Relaxed structures from a DFT study of the intrinsic stacking fault on (111) in a random diamond-cubic Ge0.917Sn0.083 alloy

They can include metastable forms and reference structures, such as a clean host or a free molecule. Learned potentials proposed many of the starting structures, and made any amorphous part.

The alloy (Ge132Sn12), relaxed in r2SCAN:
144
Lattice="12.2056 -7.0469 0 0 14.0938 0 0 -2.349 19.9672" pbc="T T T"
Ge 8.121 -2.316 0.268
Sn 10.149 -5.88 0.433
Ge 4.114 -2.349 0.395
Ge 2.077 1.176 0.385
Ge 4.052 4.697 0.404
Ge 8.081 4.674 0.378
Ge 6.077 8.224 0.394
Ge 0.016 11.695 0.351
Ge 6.067 1.195 0.456
Ge 10.04 1.268 0.461
Ge 0.012 4.582 0.474
Ge 2.167 8.292 0.525
Ge 2.043 1.29 2.849
Ge 12.119 4.624 2.802
Ge 4.144 -2.409 2.864
Sn 8.158 -2.351 2.883
Ge 6.068 1.212 2.932
Ge 10.143 1.228 2.922
Ge 0.033 4.677 2.943
Ge 4.064 4.71 2.88
Ge 8.088 4.68 2.856
Ge 6.086 8.178 2.879
Ge 10.186 -5.896 3.033
Ge 2.077 8.247 2.974
Ge 10.143 5.811 3.603
Sn 2.008 -1.177 3.715
Ge 10.281 -1.094 3.718
Ge 12.197 2.345 3.728
Ge 4.059 2.4 3.741
Ge 2.061 5.873 3.726
Ge 6.075 5.853 3.683
Ge 8.101 -4.814 3.763
Ge 6.029 -1.119 3.765
Ge 0.024 2.351 3.782
Ge 8.11 2.362 3.762
Ge 4.112 9.385 3.778
Ge 7.997 -4.728 6.197
Ge 6.077 -1.175 6.232
Ge 10.202 -1.061 6.165
Ge 0.155 2.31 6.231
Ge 8.106 2.344 6.235
Ge 4.087 2.355 6.229
Ge 2.047 5.866 6.207
Ge 6.032 5.856 6.155
Sn 10.185 5.853 6.201
Ge 0.017 9.389 6.223
Ge 2.073 -1.201 6.33
Ge 4.049 9.402 6.251
Ge 8.125 -0.006 6.983
Ge 6.101 3.548 7.032
Ge 0.042 7.055 7.024
Ge 4.053 7.051 7.036
Ge 7.996 7.059 6.966
Ge 6.047 -3.511 7.062
Sn 10.178 -3.533 7.051
Ge 0.113 0.03 7.121
Ge 4.076 0.011 7.061
Ge 10.163 3.404 7.084
Ge 2.099 3.545 7.073
Ge 2.025 10.554 7.1
Ge 8.234 -0.07 9.442
Ge 6.081 -3.492 9.534
Ge 3.982 -0.042 9.51
Ge 10.177 3.47 9.536
Ge 6.094 3.614 9.5
Ge 0.045 7.029 9.492
Ge 4.043 7.067 9.522
Ge 0.032 0.01 9.573
Ge 2.062 3.524 9.554
Sn 8.117 7.067 9.565
Ge 2.019 10.546 9.583
Ge 10.215 -3.504 9.674
Ge 10.219 1.123 10.249
Ge 2.026 8.195 10.345
Ge 10.274 -5.838 10.421
Ge 8.132 -2.357 10.366
Ge 4.051 -2.344 10.353
Ge 2.038 1.173 10.387
Sn 6.116 1.157 10.384
Ge 8.151 4.598 10.418
Ge 0.056 4.725 10.394
Ge 4.077 4.736 10.367
Ge 12.179 4.699 10.361
Ge 5.983 8.298 10.434
Ge 4.167 -2.281 12.84
Ge 8.096 -2.346 12.849
Ge 2.083 8.097 12.822
Ge 10.17 -5.87 12.883
Ge 2.051 1.158 12.878
Sn 10.166 1.174 12.873
Ge 0.052 4.67 12.889
Ge 4.103 4.678 12.864
Ge 8.097 4.708 12.911
Ge 12.11 4.792 12.852
Ge 6.069 8.242 12.919
Ge 6.082 1.185 13.013
Ge 10.151 -3.504 13.545
Ge 6.111 -3.517 13.736
Ge 0 0.047 13.723
Ge 2.093 3.488 13.677
Ge 0.105 6.991 13.732
Ge 4.092 6.998 13.72
Ge 8.118 7.064 13.7
Sn 2.038 10.565 13.719
Ge 8.043 -0.063 13.789
Ge 4.062 0.008 13.755
Ge 6.1 3.528 13.765
Ge 10.14 3.65 13.772
Sn 10.046 -3.558 16.146
Ge 6.045 -3.511 16.241
Ge 0.029 -0.039 16.221
Ge 2.201 3.452 16.154
Ge 6.108 3.523 16.249
Ge 4.066 7.034 16.215
Ge 8.112 7 16.212
Ge 0.046 7.21 16.193
Ge 4.063 -0.029 16.251
Ge 8.093 0.023 16.257
Ge 10.167 3.562 16.263
Ge 2.057 10.577 16.35
Ge 10.17 -6.002 17.034
Ge 10.15 1.201 17.026
Sn 0.119 4.75 16.997
Ge 6.096 8.213 17.018
Ge 4.061 -2.343 17.113
Ge 7.989 -2.274 17.112
Ge 2.048 1.154 17.051
Ge 6.067 1.186 17.067
Ge 4.112 4.702 17.072
Ge 8.11 4.678 17.058
Ge 2.084 8.244 17.099
Ge 0.021 11.726 17.086
Ge 10.168 -5.801 19.479
Ge 2.043 1.155 19.527
Ge 6.063 1.157 19.543
Ge 10.139 1.21 19.506
Ge 8.024 4.639 19.519
Ge 6.102 8.208 19.485
Ge 0.092 11.694 19.543
Ge 4.098 -2.351 19.585
Ge 8.065 -2.297 19.566
Ge 4.072 4.696 19.559
Ge 2.088 8.217 19.57
Sn 0.016 4.727 19.727

The alloy (Ge132Sn12), relaxed in r2SCAN:
144
Lattice="12.2056 -7.0469 0 0 14.0938 0 2.0343 1.1745 19.9679" pbc="T T T"
Ge 8.117 -2.307 0.261
Ge 2.069 1.173 0.388
Ge 6.068 1.194 0.448
Ge 12.221 4.646 0.356
Ge 4.051 4.694 0.402
Ge 8.08 4.672 0.383
Ge 6.078 8.21 0.392
Sn 10.139 8.204 0.434
Ge 4.105 11.742 0.392
Ge 12.217 -2.462 0.474
Ge 10.037 1.264 0.463
Ge 2.173 8.287 0.525
Ge 12.122 4.623 2.806
Ge 12.239 -2.367 2.942
Sn 8.156 -2.343 2.88
Ge 6.07 1.212 2.926
Ge 10.14 1.225 2.922
Ge 2.039 1.29 2.85
Ge 4.064 4.708 2.881
Ge 8.087 4.68 2.863
Ge 6.086 8.171 2.874
Ge 4.137 11.684 2.864
Ge 2.082 8.247 2.974
Ge 10.181 8.195 3.031
Ge 10.144 5.812 3.6
Ge 10.285 -1.093 3.722
Ge 12.197 2.342 3.722
Ge 4.06 2.398 3.739
Ge 2.063 5.876 3.725
Ge 6.075 5.854 3.69
Sn 2.007 12.922 3.725
Ge 12.227 -4.694 3.779
Ge 6.023 -1.116 3.762
Ge 8.111 2.361 3.767
Ge 8.097 9.283 3.75
Ge 4.118 9.386 3.779
Ge 12.358 -4.735 6.23
Ge 6.071 -1.171 6.231
Ge 10.211 -1.058 6.169
Ge 8.109 2.344 6.243
Ge 12.221 2.34 6.215
Ge 4.09 2.353 6.23
Ge 2.049 5.872 6.204
Ge 6.034 5.864 6.163
Sn 10.186 5.856 6.193
Ge 7.994 9.37 6.184
Ge 4.056 9.405 6.254
Ge 2.071 12.903 6.341
Sn 10.171 -3.536 7.04
Ge 8.126 -0.016 6.978
Ge 12.255 0.01 7.04
Ge 6.101 3.553 7.029
Ge 4.049 7.054 7.045
Ge 8.004 7.066 6.963
Ge 4.076 0.012 7.088
Ge 10.168 3.411 7.081
Ge 2.1 3.549 7.058
Ge 12.309 7.08 7.13
Ge 2.021 10.554 7.077
Ge 6.054 10.59 7.065
Ge 8.236 -0.091 9.434
Ge 3.978 -0.046 9.55
Ge 12.254 -0.018 9.517
Ge 2.056 3.526 9.531
Ge 10.182 3.478 9.532
Ge 6.09 3.62 9.493
Ge 4.034 7.067 9.535
Ge 2.01 10.54 9.546
Ge 6.094 10.604 9.541
Sn 8.13 7.071 9.562
Ge 12.223 7.06 9.585
Ge 10.202 -3.514 9.659
Ge 10.204 1.127 10.224
Ge 4.036 11.715 10.336
Ge 8.148 -2.367 10.409
Ge 12.245 -2.348 10.37
Ge 2.016 1.191 10.379
Sn 6.138 1.163 10.364
Ge 8.151 4.602 10.408
Ge 4.065 4.728 10.371
Ge 12.195 4.695 10.368
Ge 2.029 8.219 10.375
Ge 5.99 8.294 10.411
Ge 10.27 8.27 10.46
Sn 10.166 1.178 12.837
Ge 4.07 11.632 12.816
Ge 8.101 -2.367 12.915
Ge 12.23 -2.383 12.854
Ge 1.943 1.239 12.859
Ge 4.089 4.678 12.872
Ge 8.136 4.724 12.9
Ge 12.212 4.747 12.87
Ge 2.089 8.206 12.872
Ge 6.098 8.217 12.882
Ge 10.166 8.233 12.934
Ge 6.195 1.235 12.98
Ge 12.307 -0.064 13.589
Ge 10.173 -3.509 13.729
Ge 2.043 3.535 13.718
Ge 10.18 3.644 13.746
Ge 4.117 7.016 13.686
Ge 8.123 7.063 13.697
Ge 12.194 7.078 13.74
Ge 6.087 10.524 13.719
Ge 2.022 10.573 13.674
Ge 8.085 -0.062 13.819
Sn 4.051 -0.014 13.753
Ge 6.133 3.558 13.768
Ge 10.154 -3.566 16.234
Sn 12.102 -0.052 16.173
Ge 2.064 3.481 16.221
Ge 10.138 3.586 16.227
Ge 4.223 6.977 16.159
Ge 8.138 7.043 16.2
Ge 12.206 7.066 16.244
Ge 6.094 10.564 16.215
Ge 2.053 10.748 16.156
Ge 8.073 -0.01 16.294
Ge 6.109 3.515 16.26
Ge 4.084 0.004 16.373
Ge 8.128 -2.373 17.048
Ge 12.183 4.727 17.047
Ge 10.144 8.19 17.03
Sn 2.157 8.299 16.997
Ge 12.212 -2.488 17.062
Ge 2.046 1.154 17.088
Ge 6.091 1.19 17.12
Ge 10.031 1.267 17.075
Ge 4.08 4.679 17.054
Ge 8.11 4.723 17.067
Ge 6.149 8.223 17.053
Ge 4.102 11.761 17.093
Ge 8.134 -2.373 19.506
Ge 12.202 -2.282 19.499
Ge 2.118 1.122 19.545
Ge 10.102 1.238 19.539
Ge 4.075 4.676 19.53
Ge 8.101 4.683 19.543
Ge 12.174 4.731 19.521
Ge 6.108 8.214 19.546
Ge 10.056 8.152 19.5
Ge 6.127 1.176 19.589
Ge 4.114 11.732 19.567
Sn 2.053 8.258 19.729

The alloy (Ge132Sn12), relaxed in r2SCAN:
144
Lattice="12.2056 -7.0469 0 0 14.0938 0 -2.0343 1.1745 19.9657" pbc="T T T"
Ge 8.121 -2.31 0.263
Ge 0.017 11.694 0.349
Ge 4.114 -2.348 0.398
Ge 2.074 1.167 0.382
Ge 4.056 4.693 0.401
Ge 8.082 4.672 0.392
Ge 6.087 8.218 0.393
Sn 10.148 8.198 0.444
Ge 6.069 1.194 0.463
Ge 10.044 1.264 0.457
Ge 0.019 4.584 0.47
Ge 2.172 8.288 0.519
Ge 2.042 1.286 2.844
Ge -0.087 11.67 2.801
Sn 8.159 -2.345 2.88
Ge 6.07 1.212 2.938
Ge 10.143 1.227 2.918
Ge 0.037 4.68 2.941
Ge 4.066 4.707 2.878
Ge 8.089 4.68 2.872
Ge 6.092 8.176 2.873
Ge 4.143 11.686 2.869
Ge 2.079 8.246 2.968
Ge 10.184 8.193 3.042
Ge 10.145 5.81 3.616
Ge 10.283 -1.09 3.718
Ge 4.056 2.399 3.741
Ge 2.064 5.876 3.721
Ge 6.073 5.857 3.687
Ge -0.009 9.391 3.723
Sn 2.002 12.919 3.718
Ge 6.029 -1.117 3.769
Ge 0.025 2.35 3.778
Ge 8.11 2.36 3.771
Ge 8.098 9.286 3.76
Ge 4.116 9.384 3.769
Ge 6.077 -1.174 6.236
Ge 10.203 -1.052 6.167
Ge 0.155 2.309 6.23
Ge 8.103 2.342 6.245
Ge 4.083 2.354 6.23
Ge 2.047 5.871 6.2
Ge 6.026 5.865 6.157
Sn 10.186 5.856 6.214
Ge 0.015 9.387 6.219
Ge 4.052 9.402 6.241
Ge 7.988 9.374 6.195
Ge 2.059 12.898 6.332
Sn 10.178 -3.531 7.028
Ge 8.127 -0.011 7.004
Ge 6.096 3.556 7.026
Ge 0.047 7.054 7.031
Ge 4.046 7.056 7.043
Ge 7.994 7.066 6.962
Ge 4.07 0.002 7.056
Ge 10.163 3.403 7.085
Ge 2.097 3.553 7.064
Ge 2.03 10.551 7.076
Ge 6.039 10.588 7.072
Ge 0.108 0.036 7.153
Ge 3.974 -0.058 9.502
Ge 8.239 -0.083 9.47
Ge 2.061 3.536 9.54
Ge 10.182 3.464 9.534
Ge 6.085 3.63 9.492
Ge 0.054 7.025 9.505
Ge 4.032 7.07 9.532
Ge 2.029 10.536 9.547
Ge 6.071 -3.494 9.551
Ge 10.216 -3.506 9.641
Ge 0.031 0.017 9.618
Sn 8.116 7.076 9.559
Ge 10.233 1.121 10.259
Sn 6.099 1.167 10.343
Ge 0.001 11.718 10.34
Ge 10.256 -5.814 10.437
Ge 8.143 -2.391 10.374
Ge 2.059 1.197 10.374
Ge 8.153 4.605 10.4
Ge 0.044 4.71 10.388
Ge 4.065 4.743 10.381
Ge 2.025 8.213 10.369
Ge 5.977 8.292 10.434
Ge 4.03 11.738 10.381
Ge 0.022 11.661 12.82
Ge 10.082 -5.806 12.897
Ge 8.082 -2.386 12.858
Sn 10.182 1.144 12.886
Ge 2.156 1.244 12.85
Ge 0.046 4.655 12.881
Ge 4.094 4.718 12.886
Ge 8.117 4.724 12.888
Ge 2.087 8.189 12.861
Ge 6.046 8.241 12.916
Ge 4.05 11.75 12.893
Ge 6.054 1.194 12.958
Ge 8.007 -0.076 13.621
Ge 10.154 -3.479 13.715
Sn 0.033 0.018 13.737
Ge 2.088 3.533 13.727
Ge 6.105 3.541 13.745
Ge 10.167 3.641 13.72
Ge 0.143 6.963 13.723
Ge 4.077 7.036 13.734
Ge 8.082 7.081 13.705
Ge 2.036 10.524 13.7
Ge 6.071 10.561 13.736
Ge 4.065 -0.001 13.753
Ge 10.198 -3.555 16.217
Sn 8.009 -0.06 16.204
Ge 2.052 3.502 16.233
Ge 6.069 3.574 16.23
Ge 10.198 3.725 16.189
Ge 0.184 6.968 16.184
Ge 4.076 7.036 16.226
Ge 8.126 7.069 16.219
Ge 6.077 10.525 16.238
Ge 2.03 10.558 16.204
Ge 4.005 0.001 16.251
Ge 0.035 0.013 16.36
Sn 10.297 1.248 16.965
Ge 8.107 4.736 17.047
Ge 6.079 8.19 17.04
Ge 4.056 11.732 17.03
Ge 8.139 -2.498 17.073
Ge 2.035 1.191 17.116
Ge 5.949 1.266 17.096
Ge 0.024 4.666 17.051
Ge 4.043 4.713 17.068
Ge 2.094 8.227 17.072
Ge 10.185 8.2 17.059
Ge 0.05 11.772 17.097
Ge 8.136 -2.29 19.508
Ge 0.014 4.668 19.526
Ge 4.035 4.678 19.546
Ge 8.102 4.735 19.519
Ge 5.994 8.152 19.507
Ge 4.067 11.728 19.494
Ge -1.948 15.214 19.525
Ge 2.067 1.177 19.586
Ge 6.028 1.238 19.554
Ge 2.048 8.219 19.557
Ge 0.055 11.738 19.569
Sn 10.191 1.208 19.703

The alloy (Ge132Sn12), relaxed in r2SCAN:
144
Lattice="12.2056 -7.0469 0 0 14.0938 0 2.0343 1.1745 19.9682" pbc="T T T"
Ge 8.131 -2.304 0.253
Ge 2.082 1.174 0.394
Ge 6.068 1.19 0.423
Ge 12.221 4.644 0.363
Ge 4.05 4.701 0.411
Ge 8.072 4.681 0.405
Ge 6.08 8.208 0.408
Sn 10.154 8.213 0.415
Ge 4.108 11.747 0.418
Ge 12.235 -2.454 0.504
Ge 10.046 1.264 0.493
Ge 2.162 8.287 0.502
Ge 12.12 4.623 2.813
Sn 8.159 -2.344 2.875
Ge 6.069 1.207 2.909
Ge 10.145 1.224 2.945
Ge 2.046 1.288 2.856
Ge 4.064 4.711 2.889
Ge 8.082 4.686 2.881
Ge 6.085 8.167 2.887
Ge 4.134 11.688 2.883
Ge 12.246 -2.363 2.966
Ge 2.07 8.244 2.957
Ge 10.186 8.198 3.018
Ge 10.144 5.817 3.606
Ge 10.281 -1.096 3.738
Ge 12.199 2.343 3.735
Ge 4.064 2.397 3.737
Ge 2.065 5.881 3.734
Ge 6.069 5.854 3.712
Ge 8.1 9.281 3.748
Sn 2 12.921 3.737
Ge 12.229 -4.698 3.78
Ge 6.026 -1.116 3.763
Ge 8.103 2.358 3.763
Ge 4.106 9.38 3.772
Ge 12.36 -4.737 6.232
Ge 6.073 -1.173 6.231
Ge 10.206 -1.06 6.186
Ge 8.099 2.339 6.236
Ge 12.224 2.341 6.228
Ge 4.091 2.352 6.227
Ge 2.049 5.877 6.211
Ge 6.029 5.862 6.184
Sn 10.19 5.862 6.202
Ge 4.047 9.4 6.248
Ge 7.998 9.365 6.183
Ge 2.066 12.9 6.352
Sn 10.176 -3.54 7.047
Ge 8.121 -0.013 6.993
Ge 12.255 0.012 7.048
Ge 6.1 3.548 7.038
Ge 8.006 7.065 6.974
Ge 6.051 10.582 7.05
Ge 4.076 0.011 7.079
Ge 10.159 3.408 7.066
Ge 2.103 3.553 7.053
Ge 4.045 7.059 7.062
Ge 2.027 10.553 7.099
Ge 12.316 7.085 7.152
Ge 8.232 -0.087 9.451
Ge 3.985 -0.04 9.536
Ge 12.257 -0.014 9.525
Ge 2.064 3.537 9.525
Ge 10.174 3.475 9.512
Ge 6.091 3.614 9.503
Ge 6.089 10.593 9.522
Ge 4.029 7.073 9.553
Sn 8.135 7.068 9.575
Ge 12.238 7.069 9.611
Ge 2.022 10.543 9.575
Ge 10.21 -3.515 9.667
Ge 10.209 1.132 10.228
Ge 12.181 4.687 10.341
Ge 4.058 11.731 10.342
Ge 8.138 -2.382 10.379
Ge 12.252 -2.343 10.372
Ge 2.043 1.211 10.384
Sn 6.125 1.159 10.386
Ge 8.15 4.596 10.411
Ge 4.071 4.733 10.368
Ge 2.02 8.221 10.407
Ge 5.992 8.288 10.414
Ge 10.275 8.269 10.467
Ge 12.245 -2.38 12.838
Sn 10.128 1.153 12.826
Ge 2.051 1.299 12.849
Ge 4.09 4.713 12.846
Ge 12.111 4.674 12.803
Ge 4.183 11.703 12.806
Ge 8.119 -2.387 12.851
Ge 8.088 4.691 12.886
Ge 2.072 8.236 12.894
Ge 6.1 8.219 12.869
Ge 10.194 8.214 12.921
Ge 6.07 1.177 12.999
Ge 10.18 -1.316 13.604
Ge 12.22 -4.69 13.732
Ge 6.134 -1.188 13.736
Ge 4.06 2.396 13.733
Ge 12.251 2.394 13.685
Ge 2.051 5.854 13.654
Ge 6.087 5.894 13.687
Ge 10.126 5.85 13.697
Ge 4.127 9.406 13.681
Ge 8.127 9.374 13.682
Sn 2.048 12.925 13.696
Ge 8.034 2.404 13.796
Ge 12.114 2.475 16.15
Ge 2.09 5.738 16.12
Ge 12.235 -4.753 16.239
Ge 6.076 -1.177 16.23
Sn 10.173 -1.183 16.217
Ge 4.079 2.335 16.227
Ge 6.092 5.882 16.194
Ge 10.144 5.881 16.198
Ge 8.119 9.363 16.182
Ge 4.176 9.469 16.155
Ge 8.081 2.406 16.262
Ge 2.038 12.905 16.328
Sn 2.028 8.218 16.944
Ge 12.329 -2.427 17.043
Ge 4.105 4.671 17.035
Ge 6.111 8.213 17.037
Ge 10.15 8.216 17.012
Ge 8.028 -2.429 17.062
Ge 2.073 1.153 17.068
Ge 6.102 1.164 17.066
Ge 10.138 1.326 17.051
Ge 8.11 4.737 17.056
Ge 12.167 4.752 17.065
Ge 4.084 11.751 17.083
Ge 8.126 -2.376 19.529
Ge 12.239 -2.26 19.499
Ge 2.14 1.118 19.544
Ge 10.127 1.249 19.538
Ge 4.079 4.678 19.534
Ge 8.096 4.692 19.549
Ge 6.109 8.22 19.548
Ge 10.059 8.157 19.503
Ge 6.122 1.163 19.566
Ge 12.155 4.73 19.55
Ge 4.125 11.743 19.573
Sn 2.038 8.249 19.702

The alloy (Ge132Sn12), relaxed in r2SCAN:
144
Lattice="12.2056 -7.0469 0 0 14.0938 0 -2.0343 1.1745 19.9679" pbc="T T T"
Ge 8.119 -2.303 0.307
Ge 4.111 -2.35 0.404
Ge 2.076 1.157 0.404
Ge 6.079 1.187 0.435
Ge 4.066 4.697 0.42
Ge 8.077 4.675 0.405
Ge 6.086 8.213 0.41
Sn 10.159 8.2 0.408
Ge 0.01 11.696 0.361
Ge 10.037 1.263 0.473
Ge 0.017 4.586 0.461
Ge 2.163 8.292 0.506
Ge -0.086 11.674 2.811
Sn 8.159 -2.341 2.914
Ge 6.077 1.205 2.917
Ge 10.14 1.225 2.933
Ge 2.042 1.278 2.863
Ge 0.037 4.681 2.936
Ge 4.075 4.71 2.894
Ge 8.088 4.681 2.881
Ge 6.091 8.17 2.889
Ge 4.14 11.685 2.874
Ge 2.074 8.247 2.958
Ge 10.191 8.193 3.013
Ge 10.146 5.816 3.611
Ge 10.291 -1.093 3.737
Ge 4.068 2.391 3.734
Ge 2.065 5.879 3.719
Ge 6.08 5.854 3.712
Ge -0.007 9.391 3.726
Sn 2.006 12.912 3.738
Ge 6.024 -1.115 3.777
Ge 0.024 2.351 3.775
Ge 8.108 2.357 3.773
Ge 8.109 9.277 3.754
Ge 4.111 9.38 3.772
Ge 6.073 -1.172 6.244
Ge 10.21 -1.058 6.185
Ge 0.153 2.311 6.227
Ge 4.093 2.347 6.224
Ge 8.099 2.339 6.246
Ge 2.048 5.877 6.199
Ge 6.034 5.862 6.182
Sn 10.186 5.861 6.208
Ge 0.017 9.389 6.221
Ge 4.048 9.4 6.245
Ge 8.003 9.364 6.188
Ge 2.066 12.896 6.35
Ge 8.125 -0.012 7.004
Ge 6.094 3.55 7.043
Ge 2.104 3.553 7.04
Ge 0.048 7.061 7.044
Ge 8.002 7.068 6.982
Ge 6.048 10.579 7.05
Sn 10.178 -3.537 7.054
Ge 0.107 0.038 7.147
Ge 4.07 0.007 7.082
Ge 10.16 3.406 7.071
Ge 4.046 7.056 7.051
Ge 2.025 10.552 7.096
Ge 6.08 -3.505 9.52
Ge 3.973 -0.05 9.535
Ge 8.235 -0.084 9.467
Ge 2.066 3.537 9.508
Ge 10.172 3.474 9.516
Ge 6.081 3.62 9.511
Ge 0.046 7.035 9.519
Ge 4.031 7.071 9.542
Ge 0.026 0.022 9.608
Sn 8.126 7.079 9.581
Ge 2.018 10.541 9.572
Ge 10.212 -3.511 9.677
Ge 10.217 1.138 10.258
Ge -0.024 11.733 10.342
Ge 8.128 -2.389 10.374
Ge 2.038 1.213 10.37
Sn 6.112 1.156 10.373
Ge 8.149 4.605 10.399
Ge 0.063 4.707 10.363
Ge 4.058 4.74 10.379
Ge 2.024 8.214 10.38
Ge 5.983 8.293 10.431
Ge 4.052 11.722 10.354
Ge 10.272 -5.823 10.474
Ge 4.174 -2.404 12.826
Ge 8.107 -2.402 12.84
Ge 2.048 1.306 12.828
Ge 0.064 4.671 12.826
Ge -0.082 11.719 12.804
Ge 10.194 -5.882 12.931
Sn 10.15 1.164 12.868
Ge 4.068 4.727 12.866
Ge 8.087 4.705 12.866
Ge 2.083 8.224 12.854
Ge 6.089 8.225 12.894
Ge 6.049 1.175 12.981
Ge 10.184 -1.343 13.542
Ge 6.13 -1.187 13.731
Sn 2.048 -1.15 13.694
Ge 0.02 2.365 13.716
Ge 4.044 2.404 13.727
Ge 8.008 2.419 13.749
Ge 10.135 5.841 13.702
Ge 2.04 5.888 13.712
Ge 6.081 5.892 13.68
Ge 0.112 9.441 13.689
Ge 4.094 9.386 13.712
Ge 8.126 9.367 13.711
Sn 10.186 -1.324 16.135
Ge 6.059 -1.179 16.224
Ge 0.054 2.308 16.215
Ge 4.028 2.369 16.22
Ge 7.986 2.469 16.195
Ge 2.068 5.878 16.216
Ge 6.074 5.888 16.181
Ge 10.175 5.854 16.207
Ge 8.103 9.34 16.224
Ge 4.071 9.401 16.203
Ge 0.162 9.515 16.158
Ge 2.052 -1.145 16.322
Sn 10.182 1.306 16.948
Ge 10.197 -5.883 17.012
Ge 6.05 1.198 17.038
Ge 4.081 4.702 17.044
Ge 8.091 4.767 17.042
Ge 6.062 8.196 17.022
Ge 8.023 -2.427 17.051
Ge 2.057 1.175 17.097
Ge 0.132 4.611 17.087
Ge 2.067 8.228 17.057
Ge 4.053 11.727 17.054
Ge 0.033 11.79 17.078
Ge 8.117 -2.269 19.505
Ge 6.048 1.222 19.533
Ge 4.04 4.681 19.544
Ge 8.092 4.737 19.533
Ge 5.989 8.149 19.508
Ge 4.08 11.725 19.528
Ge -1.928 15.203 19.504
Ge 2.062 1.173 19.586
Ge 0.033 4.658 19.563
Ge 2.045 8.221 19.562
Ge 0.044 11.748 19.569
Sn 10.178 1.213 19.701

The alloy (Ge132Sn12), relaxed in r2SCAN:
144
Lattice="12.2056 -7.0469 0 0 14.0938 0 0 -2.349 19.9674" pbc="T T T"
Ge 8.126 -2.323 0.291
Sn 10.154 -5.863 0.407
Ge 4.113 -2.354 0.404
Ge 2.074 1.172 0.393
Ge 6.067 1.184 0.448
Ge 10.037 1.262 0.449
Ge 4.053 4.701 0.412
Ge 8.068 4.681 0.398
Ge 6.079 8.229 0.409
Ge 0.019 11.692 0.372
Ge 0.007 4.586 0.505
Ge 2.169 8.3 0.505
Ge 12.125 4.627 2.819
Ge 4.14 -2.41 2.874
Sn 8.161 -2.353 2.903
Ge 6.07 1.209 2.925
Ge 10.141 1.226 2.916
Ge 2.044 1.29 2.855
Ge 4.067 4.714 2.889
Ge 8.082 4.687 2.875
Ge 6.086 8.18 2.89
Ge 10.189 -5.884 3.013
Ge 0.03 4.679 2.968
Ge 2.075 8.253 2.958
Ge 10.145 5.827 3.594
Sn 2.009 -1.169 3.733
Ge 10.281 -1.087 3.737
Ge 12.196 2.344 3.727
Ge 4.063 2.4 3.741
Ge 2.062 5.884 3.722
Ge 6.072 5.861 3.704
Ge 8.105 -4.816 3.768
Ge 6.027 -1.117 3.767
Ge 0.025 2.349 3.791
Ge 8.109 2.362 3.762
Ge 4.108 9.385 3.779
Ge 8.001 -4.732 6.201
Ge 6.076 -1.175 6.234
Ge 10.204 -1.055 6.186
Ge 0.154 2.306 6.241
Ge 8.102 2.341 6.236
Ge 4.09 2.352 6.231
Ge 2.047 5.879 6.201
Ge 6.027 5.864 6.176
Sn 10.187 5.868 6.193
Ge 0.016 9.388 6.222
Ge 2.07 -1.192 6.347
Ge 4.046 9.401 6.251
Ge 8.122 -0.01 6.998
Ge 6.1 3.548 7.036
Ge 0.048 7.058 7.044
Ge 8 7.058 6.98
Ge 6.048 -3.515 7.051
Sn 10.18 -3.536 7.057
Ge 4.08 0.006 7.078
Ge 10.16 3.413 7.061
Ge 2.101 3.555 7.052
Ge 4.044 7.056 7.057
Ge 2.023 10.556 7.092
Ge 0.108 0.029 7.155
Ge 6.083 -3.509 9.519
Ge 3.989 -0.055 9.531
Ge 8.234 -0.085 9.459
Ge 2.062 3.537 9.522
Ge 10.175 3.478 9.508
Ge 6.09 3.611 9.504
Ge 0.049 7.031 9.519
Ge 4.028 7.07 9.549
Ge 0.029 0.008 9.618
Sn 8.119 7.06 9.579
Ge 2.017 10.544 9.567
Ge 10.215 -3.514 9.68
Ge 10.217 1.142 10.228
Ge 4.055 -2.375 10.349
Ge 8.13 -2.387 10.367
Ge 2.051 1.203 10.359
Sn 6.121 1.156 10.389
Ge 8.152 4.591 10.415
Ge 0.055 4.711 10.391
Ge 4.068 4.733 10.367
Ge 12.181 4.674 10.365
Ge 2.018 8.225 10.384
Ge 5.983 8.289 10.43
Ge 10.263 -5.835 10.455
Ge 4.175 -2.406 12.818
Ge 8.102 -2.39 12.83
Sn 10.146 1.169 12.828
Ge 2.066 1.292 12.811
Ge 4.089 4.72 12.845
Ge 12.119 4.652 12.838
Ge 10.181 -5.894 12.905
Ge 0.054 4.683 12.864
Ge 8.096 4.685 12.89
Ge 2.075 8.244 12.859
Ge 6.089 8.225 12.893
Ge 6.065 1.178 13.004
Ge 10.157 -1.31 13.559
Ge 8.126 -4.713 13.685
Sn 2.053 -1.161 13.697
Ge 6.122 -1.192 13.733
Ge 0.02 2.333 13.652
Ge 4.052 2.405 13.731
Ge 10.134 5.839 13.719
Ge 2.078 5.903 13.669
Ge 6.093 5.888 13.677
Ge 0.079 9.413 13.737
Ge 4.097 9.393 13.719
Ge 8.038 2.397 13.795
Ge 0.044 2.189 16.116
Ge 2.201 5.949 16.143
Ge 8.107 -4.715 16.19
Ge 6.033 -1.186 16.225
Sn 10.056 -1.128 16.152
Ge 4.053 2.366 16.229
Ge 10.166 5.843 16.231
Ge 6.116 5.874 16.176
Ge 0.036 9.431 16.229
Ge 4.076 9.422 16.215
Ge 2.056 -1.19 16.326
Ge 8.09 2.404 16.26
Ge 10.175 -5.878 16.975
Sn 0.128 4.634 16.98
Ge 4.125 4.712 17.049
Ge 8.107 4.725 17.047
Ge 6.087 8.198 17.003
Ge 4.061 -2.364 17.098
Ge 7.987 -2.398 17.083
Ge 2.057 1.146 17.069
Ge 6.08 1.167 17.051
Ge 10.152 1.324 17.056
Ge 2.071 8.244 17.051
Ge 0.021 11.753 17.068
Ge 10.178 -5.77 19.456
Ge 6.059 1.151 19.549
Ge 10.131 1.227 19.538
Ge 8.019 4.647 19.525
Ge 6.107 8.208 19.492
Ge 0.093 11.681 19.544
Ge 4.093 -2.362 19.588
Ge 8.063 -2.317 19.558
Ge 2.035 1.162 19.555
Ge 4.082 4.705 19.556
Ge 2.088 8.227 19.552
Sn 0.02 4.72 19.724
